Relaxed structures: I4/mmm TiH2(101) on I41/amd GdVO4(110)

4 cells of TiH2(101) on 1 of GdVO4(110), with [1-1-1] along [1-1-1]; the film is strained by −1.1% and −3.6% in the plane and +2.2% along its normal. The learned potential PET-MAD placed the film on the substrate, for up to three pairs of terminations. DFT then relaxed up to 6 Å on each side of the interface, with the rest of the substrate held and the rest of the film rigid, and the same atoms of each slab alone.

The interface (8 Gd, 32 H, 32 O, 16 Ti and 8 V atoms), relaxed in r2SCAN+rVV10:
96
Lattice="5.9665 0 0 -2.6229 5.3591 0 0 0 43.2" pbc="T T F"
O 4.64 1.228 6.595
O -1.287 4.131 6.588
V -1.312 2.681 7.459
Gd 2.981 0.001 7.687
O 3.217 2.307 8.406
O 0.118 3.055 8.416
O 1.381 0.425 9.155
O 1.958 4.939 9.161
Gd 1.672 2.68 10.019
V 0 0.001 10.071
O -0.196 1.412 10.992
O 3.544 3.944 10.986
O 2.791 1.422 11.617
O 0.555 3.936 11.62
V 2.983 0 12.545
Gd -1.311 2.68 12.545
O 4.351 0.434 13.476
O -1.007 4.925 13.476
O 0.304 2.246 14.146
O 3.039 3.113 14.146
Gd 0 0 15.076
V 1.672 2.68 15.076
O 1.883 1.261 16.007
O 1.46 4.098 16.007
O 4.867 1.261 16.677
O -1.523 4.099 16.677
Gd 2.983 0 17.607
V -1.311 2.68 17.607
O 3.288 2.246 18.538
O 0.056 3.113 18.538
O 1.367 0.434 19.208
O 1.976 4.925 19.208
V 0 0 20.138
Gd 1.672 2.68 20.138
O -0.207 1.416 21.071
O 3.551 3.943 21.072
O 2.765 1.419 21.746
O 0.581 3.933 21.748
Gd 4.654 2.679 22.693
V 0.365 5.357 22.654
O 4.375 0.451 23.545
O -1.016 4.902 23.555
O 0.248 2.197 24.404
O 3.096 3.147 24.382
Gd 3.343 5.337 25.076
V 1.67 2.66 25.277
O 2.073 1.044 25.908
O 1.318 4.312 25.885
H -0.563 3.053 27.338
H 2.826 3.176 27.285
H 0.614 0.274 27.407
H 4.017 0.608 27.395
Ti 2.322 1.391 27.798
Ti 1.165 4.015 27.775
Ti -0.585 1.372 28.323
Ti -1.841 3.999 28.353
H -0.29 4.986 28.622
H 0.987 2.336 28.719
H 3.831 2.235 28.844
H 2.552 4.915 28.841
H 2.352 1.393 30.003
H 1.049 4.092 30.007
H -0.643 1.373 30.133
H -1.941 4.062 30.152
Ti 0.882 2.334 30.71
Ti -0.419 5.01 30.722
Ti 3.834 2.287 30.764
Ti 2.522 4.968 30.767
H 3.683 0.545 31.43
H 0.706 0.561 31.429
H -0.606 3.238 31.435
H 2.366 3.221 31.428
H 0.798 2.332 32.671
H 3.781 2.332 32.671
H -0.513 5.012 32.671
H 2.47 5.012 32.671
Ti 0.623 0.581 33.346
Ti 3.607 0.581 33.346
Ti -0.688 3.261 33.346
Ti 2.295 3.261 33.346
H 2.121 1.507 34.049
H 5.104 1.507 34.049
H 0.81 4.186 34.049
H 3.793 4.186 34.049
H 0.56 0.62 35.261
H 3.544 0.62 35.261
H -0.751 3.3 35.261
H 2.232 3.3 35.261
Ti 2.061 1.546 35.898
Ti 5.045 1.546 35.898
Ti 0.75 4.226 35.898
Ti 3.733 4.226 35.898
H 0.602 2.457 36.714
H 3.585 2.457 36.714
H -0.71 5.137 36.714
H 2.274 5.137 36.714

The slab of I41/amd GdVO4(110) alone (8 Gd, 32 O and 8 V atoms), relaxed in r2SCAN+rVV10:
48
Lattice="5.9665 0 0 -2.6229 5.3591 0 0 0 33.6" pbc="T T F"
O -1.287 4.131 7.047
O 4.64 1.228 7.054
V -1.312 2.681 7.917
Gd 2.981 0.001 8.145
O 3.217 2.307 8.864
O 0.118 3.055 8.874
O 1.381 0.425 9.614
O 1.958 4.939 9.619
V 0 0.001 10.53
Gd 1.672 2.68 10.478
O 3.544 3.944 11.445
O -0.196 1.412 11.451
O 2.791 1.422 12.076
O 0.555 3.936 12.078
V 2.983 0 13.004
Gd -1.311 2.68 13.004
O 4.351 0.434 13.934
O -1.007 4.925 13.934
O 0.304 2.246 14.604
O 3.039 3.113 14.604
Gd 0 0 15.535
V 1.672 2.68 15.535
O 1.883 1.261 16.465
O 1.46 4.098 16.465
O 4.867 1.261 17.135
O -1.523 4.099 17.135
Gd 2.983 0 18.066
V -1.311 2.68 18.066
O 3.288 2.246 18.996
O 0.056 3.113 18.996
O 1.367 0.434 19.666
O 1.976 4.925 19.666
V 0 0 20.597
Gd 1.672 2.68 20.597
O -0.203 1.414 21.529
O 3.546 3.945 21.529
O 2.779 1.407 22.193
O 0.565 3.952 22.194
V 2.983 0 23.121
Gd -1.312 2.68 23.155
O 4.369 0.423 24.034
O -1.026 4.936 24.033
O 0.244 2.308 24.8
O 3.098 3.052 24.798
Gd 0 0 25.557
V 1.672 2.68 25.749
O 1.671 1.236 26.625
O 1.673 4.123 26.626

The strained slab of I4/mmm TiH2(101) alone (32 H and 16 Ti atoms), relaxed in r2SCAN+rVV10:
48
Lattice="5.9665 0 0 -2.6229 5.3591 0 0 0 22.4" pbc="T T F"
H 0.923 0.413 6.4
H 3.907 0.413 6.4
H -0.388 3.093 6.4
H 2.595 3.093 6.4
Ti -0.536 1.324 7.282
Ti 2.447 1.324 7.282
Ti -1.847 4.004 7.282
Ti 1.136 4.004 7.282
H 0.965 2.25 7.923
H 3.948 2.25 7.923
H -0.346 4.929 7.923
H 2.637 4.929 7.923
H -0.59 1.363 9.165
H 2.394 1.363 9.165
H -1.901 4.043 9.165
H 1.082 4.043 9.165
Ti 0.913 2.289 9.89
Ti 3.896 2.289 9.89
Ti -0.398 4.968 9.89
Ti 2.585 4.968 9.89
H 0.741 0.536 10.571
H 3.724 0.536 10.571
H -0.57 3.215 10.571
H 2.413 3.215 10.571
H 0.832 2.347 11.813
H 3.815 2.347 11.813
H -0.479 5.026 11.813
H 2.504 5.026 11.813
Ti 0.657 0.595 12.489
Ti 3.641 0.595 12.489
Ti -0.654 3.275 12.489
Ti 2.329 3.275 12.489
H 2.155 1.521 13.191
H 5.138 1.521 13.191
H 0.844 4.201 13.191
H 3.827 4.201 13.191
H 0.595 0.635 14.404
H 3.578 0.635 14.404
H -0.717 3.314 14.404
H 2.267 3.314 14.404
Ti 2.096 1.561 15.041
Ti 5.079 1.561 15.041
Ti 0.784 4.24 15.041
Ti 3.768 4.24 15.041
H 0.636 2.472 15.857
H 3.619 2.472 15.857
H -0.675 5.151 15.857
H 2.308 5.151 15.857
